Relaxed structures: P63/mmc Dy(10-10) on F-43m ZnSe(110)

8 cells of Dy(10-10) on 7 of ZnSe(110), with [1-21-1] along [1-1-4]; the film is strained by −0.2% and −1.9% in the plane and +0.6% along its normal. The learned potential PET-MAD placed the film on the substrate, for up to three pairs of terminations. DFT then relaxed up to 6 Å on each side of the interface, with the rest of the substrate held and the rest of the film rigid, and the same atoms of each slab alone.

The interface (Dy64Se70Zn70), relaxed in r2SCAN+rVV10:
204
Lattice="3.9914 11.2894 0 -11.9743 5.6447 0 0 0 44.8" pbc="T T F"
Se -7.986 4.356 7.092
Se -3.995 4.356 7.092
Se -0.003 4.356 7.092
Se -7.986 10.001 7.092
Se -3.995 10.001 7.092
Se -0.003 10.001 7.092
Se -7.986 15.646 7.092
Zn -5.992 3.236 7.725
Zn -2 3.236 7.725
Zn -9.983 8.88 7.725
Zn -5.992 8.88 7.725
Zn -2 8.88 7.725
Zn 1.991 8.88 7.725
Zn -5.992 14.525 7.725
Zn -7.982 5.633 9.161
Zn -3.991 5.633 9.161
Zn 0.001 5.633 9.161
Zn -7.982 11.277 9.161
Zn -3.991 11.277 9.161
Zn 0.001 11.277 9.161
Zn -7.982 16.922 9.161
Se -1.996 1.408 9.262
Se -9.979 7.052 9.262
Se -5.988 7.052 9.262
Se -1.996 7.052 9.262
Se 1.995 7.052 9.262
Se -5.988 12.697 9.262
Se -1.996 12.697 9.262
Se -7.982 4.252 11.217
Se -3.991 4.252 11.217
Se 0 4.252 11.217
Se -7.982 9.897 11.217
Se -3.991 9.897 11.217
Se 0.001 9.897 11.217
Se -7.982 15.541 11.217
Zn -5.986 2.833 11.261
Zn -1.994 2.833 11.261
Zn -9.977 8.478 11.261
Zn -5.986 8.478 11.261
Zn -1.994 8.478 11.261
Zn 1.997 8.478 11.261
Zn -5.986 14.122 11.261
Zn 0 0 13.231
Se -1.996 1.411 13.231
Zn -7.983 5.645 13.231
Zn -3.991 5.645 13.231
Zn 0 5.645 13.231
Se -9.979 7.056 13.231
Se -5.987 7.056 13.231
Se -1.996 7.056 13.231
Se 1.996 7.056 13.231
Zn -7.983 11.289 13.231
Zn -3.991 11.289 13.231
Zn 0 11.289 13.231
Se -5.987 12.701 13.231
Se -1.996 12.701 13.231
Zn -5.987 2.822 15.226
Zn -1.996 2.822 15.226
Se -7.983 4.234 15.226
Se -3.991 4.234 15.226
Se 0 4.234 15.226
Zn -9.979 8.467 15.226
Zn -5.987 8.467 15.226
Zn -1.996 8.467 15.226
Zn 1.996 8.467 15.226
Se -7.983 9.878 15.226
Se -3.991 9.878 15.226
Se 0 9.878 15.226
Zn -5.987 14.112 15.226
Se -7.983 15.523 15.226
Zn 0 0 17.222
Se -1.996 1.411 17.222
Zn -7.983 5.645 17.222
Zn -3.991 5.645 17.222
Zn 0 5.645 17.222
Se -9.979 7.056 17.222
Se -5.987 7.056 17.222
Se -1.996 7.056 17.222
Se 1.996 7.056 17.222
Zn -7.983 11.289 17.222
Zn -3.991 11.289 17.222
Zn 0 11.289 17.222
Se -5.987 12.701 17.222
Se -1.996 12.701 17.222
Zn -5.987 2.822 19.218
Zn -1.996 2.822 19.218
Se -7.983 4.234 19.218
Se -3.991 4.234 19.218
Se 0 4.234 19.218
Zn -9.979 8.467 19.218
Zn -5.987 8.467 19.218
Zn -1.996 8.467 19.218
Zn 1.996 8.467 19.218
Se -7.983 9.878 19.218
Se -3.991 9.878 19.218
Se 0 9.878 19.218
Zn -5.987 14.112 19.218
Se -7.983 15.523 19.218
Zn -8.039 5.791 21.117
Zn -3.994 5.632 21.217
Se 1.984 6.938 21.159
Se -1.983 6.994 21.194
Se -10.081 7.085 21.196
Se -5.952 7.067 21.214
Zn 3.945 11.236 21.218
Zn -3.966 11.325 21.204
Zn 0.036 11.337 21.179
Se -5.989 12.675 21.209
Se -1.975 1.457 21.274
Zn 0.008 5.534 21.313
Zn -7.979 11.225 21.262
Se -1.986 12.756 21.253
Zn -2.003 8.64 22.963
Se 0.162 9.745 22.974
Zn -6.182 3.028 23.102
Se -8.051 9.596 23.083
Zn -6.003 14.203 23.096
Se -8.162 15.313 23.093
Se -4.033 4.235 23.24
Se -8.131 4.532 23.193
Zn -5.847 8.499 23.207
Zn -2.046 2.808 23.304
Se -3.944 10.06 23.284
Zn 1.891 7.799 23.458
Zn -10.279 8.142 23.457
Se -0.08 4.276 23.581
Zn -11.261 5.925 24.277
Zn -0.103 10.937 25.044
Se -5.257 7.063 25.177
Se -1.829 7.514 25.169
Zn -7.953 10.443 25.316
Se -6.297 13.075 25.308
Se -2.885 13.412 25.277
Zn -3.144 5.171 25.392
Zn -2.763 10.674 25.448
Zn -8.967 5.025 25.542
Zn -9.367 12.489 25.593
Se -2.623 1.793 25.68
Se -9.055 7.852 25.956
Dy -0.106 5.702 26.2
Se 1.683 9.227 26.204
Dy -5.978 4.655 26.347
Dy 0.144 2.056 26.454
Dy -7.567 15.213 26.637
Dy -6.559 8.481 27.097
Dy -1.213 12.521 27.245
Dy -0.953 9.209 27.263
Dy -3.438 6.997 27.675
Dy -7.053 11.881 27.662
Dy -4.452 14.056 27.693
Dy -2.846 3.649 27.991
Dy -9.483 9.852 27.987
Dy 1.729 11.314 28.107
Dy -9.035 6.111 28.187
Dy -3.937 10.543 28.305
Dy 1.956 7.641 28.506
Dy -0.105 3.833 29.892
Dy -5.785 3.168 29.964
Dy -6.083 6.577 30.012
Dy -11.723 5.982 30.071
Dy -0.853 7.205 30.1
Dy -7.061 13.918 30.116
Dy -1.118 10.863 30.212
Dy -6.713 10.03 30.267
Dy -2.699 1.805 31.082
Dy -9.181 8.003 31.115
Dy -3.66 8.722 31.104
Dy -4.193 12.299 31.112
Dy -8.641 4.593 31.229
Dy -3.204 5.171 31.193
Dy 1.778 9.499 31.239
Dy -9.592 11.558 31.226
Dy 0.069 2.053 33.262
Dy -5.918 4.876 33.262
Dy -0.43 5.581 33.262
Dy -6.417 8.404 33.262
Dy -0.928 9.109 33.262
Dy -6.916 11.932 33.262
Dy -1.427 12.637 33.262
Dy -7.415 15.459 33.262
Dy -2.926 3.467 34.371
Dy -8.913 6.29 34.371
Dy -3.425 6.995 34.371
Dy 2.063 7.701 34.371
Dy -9.412 9.818 34.371
Dy -3.924 10.523 34.371
Dy 1.564 11.229 34.371
Dy -4.423 14.051 34.371
Dy -5.669 3.107 36.343
Dy -0.181 3.813 36.343
Dy -11.656 5.929 36.343
Dy -6.168 6.635 36.343
Dy -0.68 7.34 36.343
Dy -6.667 10.163 36.343
Dy -1.179 10.868 36.343
Dy -7.166 13.691 36.343
Dy -2.678 1.699 37.491
Dy -8.665 4.522 37.491
Dy -3.176 5.227 37.491
Dy -9.164 8.05 37.491
Dy -3.675 8.755 37.491
Dy 1.813 9.461 37.491
Dy -9.663 11.578 37.491
Dy -4.174 12.283 37.491

The strained slab of P63/mmc Dy(10-10) alone (Dy64), relaxed in r2SCAN+rVV10:
64
Lattice="3.9914 11.2894 0 -11.9743 5.6447 0 0 0 24" pbc="T T F"
Dy 0.072 2.005 6.825
Dy -5.923 4.827 6.825
Dy -0.427 5.533 6.825
Dy -6.423 8.355 6.825
Dy -0.927 9.061 6.825
Dy -6.918 11.883 6.825
Dy -1.43 12.589 6.825
Dy -7.414 15.411 6.826
Dy -2.925 3.417 7.945
Dy -3.425 6.943 7.945
Dy 2.064 7.651 7.949
Dy -3.924 10.47 7.946
Dy 1.566 11.179 7.947
Dy -4.422 13.998 7.949
Dy -8.913 6.237 7.951
Dy -9.411 9.767 7.951
Dy -5.668 3.064 9.843
Dy -0.181 3.768 9.844
Dy -11.656 5.886 9.845
Dy -6.167 6.592 9.844
Dy -0.681 7.297 9.843
Dy -6.666 10.12 9.844
Dy -1.179 10.825 9.842
Dy -7.166 13.647 9.844
Dy -2.676 1.653 10.95
Dy -3.174 5.181 10.949
Dy -3.672 8.708 10.95
Dy 1.814 9.415 10.95
Dy -8.662 4.474 10.951
Dy -9.161 8.003 10.951
Dy -9.661 11.531 10.95
Dy -4.171 12.236 10.95
Dy 0.07 2.005 13.078
Dy -5.917 4.827 13.078
Dy -0.429 5.533 13.078
Dy -6.416 8.355 13.078
Dy -0.928 9.06 13.078
Dy -6.915 11.883 13.078
Dy -1.427 12.588 13.078
Dy -7.414 15.411 13.078
Dy -2.925 3.419 14.187
Dy -8.912 6.241 14.187
Dy -3.424 6.946 14.187
Dy 2.064 7.652 14.187
Dy -9.411 9.769 14.187
Dy -3.923 10.474 14.187
Dy 1.565 11.18 14.187
Dy -4.422 14.002 14.187
Dy -5.669 3.058 16.158
Dy -0.18 3.764 16.158
Dy -11.656 5.881 16.158
Dy -6.168 6.586 16.158
Dy -0.68 7.292 16.158
Dy -6.667 10.114 16.158
Dy -1.178 10.82 16.158
Dy -7.165 13.642 16.158
Dy -2.677 1.651 17.307
Dy -8.664 4.473 17.307
Dy -3.176 5.179 17.307
Dy -9.163 8.001 17.307
Dy -3.675 8.707 17.307
Dy 1.813 9.412 17.307
Dy -9.662 11.529 17.307
Dy -4.174 12.234 17.307
